Relaxed structures: Ta(110) on Al-ended Ti2AlN(0001) (211 MAX structure)

The metal film is strained to fit the substrate, and the learned potential PET-MAD placed it. DFT then relaxed the substrate's upper half and the film's two nearest planes, with the rest of the film rigid.

The substrate's slab alone (20 Al, 20 N and 40 Ti atoms), relaxed in r2SCAN+rVV10:
80
Lattice="5.9419 5.1458 0 -8.9128 5.1458 0 0 0 31.774" pbc="T T F"
Ti -2.973 1.717 5.5
Ti -0.002 1.717 5.5
Ti -7.429 4.29 5.5
Ti -4.458 4.29 5.5
Ti -1.487 4.29 5.5
Ti 1.484 4.29 5.5
Ti 4.455 4.29 5.5
Ti -5.944 6.863 5.5
Ti -2.973 6.863 5.5
Ti -0.002 6.863 5.5
N -0.002 0.002 6.629
N -4.459 2.575 6.629
N -1.488 2.575 6.629
N 1.483 2.575 6.629
N -5.944 5.148 6.629
N -2.973 5.148 6.629
N -0.002 5.148 6.629
N 2.969 5.148 6.629
N -4.459 7.721 6.629
N -1.488 7.721 6.629
Ti -1.487 0.859 7.791
Ti -5.944 3.432 7.791
Ti -2.973 3.432 7.791
Ti -0.002 3.432 7.791
Ti 2.969 3.432 7.791
Ti -7.429 6.005 7.791
Ti -4.458 6.005 7.791
Ti -1.487 6.005 7.791
Ti 1.484 6.005 7.791
Ti -2.973 8.578 7.791
Al -2.971 1.715 10.035
Al 0 1.715 10.035
Al -7.427 4.288 10.035
Al -4.456 4.288 10.035
Al -1.485 4.288 10.035
Al 1.486 4.288 10.035
Al 4.456 4.288 10.035
Al -5.942 6.861 10.035
Al -2.971 6.861 10.035
Al 0 6.861 10.035
Ti -1.486 0.858 12.27
Ti -5.942 3.43 12.27
Ti -2.971 3.43 12.27
Ti 0 3.431 12.27
Ti 2.971 3.431 12.27
Ti -7.427 6.003 12.27
Ti -4.456 6.003 12.27
Ti -1.485 6.003 12.27
Ti 1.485 6.003 12.27
Ti -2.971 8.576 12.27
N 0 0 13.432
N -4.456 2.573 13.432
N -1.485 2.573 13.432
N 1.486 2.573 13.432
N -5.942 5.146 13.432
N -2.971 5.146 13.432
N 0 5.146 13.432
N 2.971 5.146 13.432
N -4.456 7.719 13.432
N -1.485 7.719 13.432
Ti -2.971 1.715 14.613
Ti 0 1.715 14.613
Ti -7.427 4.288 14.613
Ti -4.456 4.288 14.613
Ti -1.485 4.288 14.613
Ti 1.486 4.288 14.613
Ti 4.456 4.288 14.613
Ti -5.942 6.861 14.613
Ti -2.971 6.861 14.613
Ti 0 6.861 14.613
Al -1.485 0.858 16.838
Al -5.942 3.431 16.838
Al -2.971 3.431 16.838
Al 0 3.431 16.838
Al 2.971 3.431 16.838
Al -7.427 6.003 16.838
Al -4.456 6.003 16.838
Al -1.485 6.003 16.838
Al 1.486 6.004 16.838
Al -2.971 8.576 16.838

The strained film alone (40 Ta atoms), relaxed in r2SCAN+rVV10:
40
Lattice="5.9419 5.1458 0 -8.9128 5.1458 0 0 0 31.774" pbc="T T F"
Ta -1.245 1.952 19.149
Ta 1.429 2.981 19.149
Ta -3.324 4.01 19.149
Ta 4.103 4.01 19.149
Ta -8.078 5.039 19.149
Ta -0.65 5.039 19.149
Ta -5.404 6.068 19.149
Ta 2.023 6.068 19.149
Ta -2.73 7.097 19.149
Ta -0.056 8.127 19.149
Ta 1.133 1.435 21.41
Ta -3.62 2.465 21.41
Ta -0.946 3.494 21.41
Ta -5.7 4.523 21.41
Ta 1.727 4.523 21.41
Ta -3.026 5.552 21.41
Ta 4.401 5.552 21.41
Ta -0.352 6.581 21.41
Ta -5.106 7.61 21.41
Ta -2.432 8.639 21.41
Ta -1.242 1.949 23.753
Ta 1.432 2.978 23.753
Ta -3.321 4.007 23.753
Ta 4.106 4.007 23.753
Ta -8.075 5.036 23.753
Ta -0.648 5.036 23.753
Ta -5.401 6.065 23.753
Ta 2.026 6.065 23.753
Ta -2.727 7.094 23.753
Ta -0.053 8.124 23.753
Ta 1.135 1.434 26.083
Ta -3.618 2.463 26.083
Ta -0.945 3.492 26.083
Ta -5.698 4.522 26.083
Ta 1.729 4.522 26.083
Ta -3.024 5.551 26.083
Ta 4.403 5.551 26.083
Ta -0.35 6.58 26.083
Ta -5.104 7.609 26.083
Ta -2.43 8.638 26.083
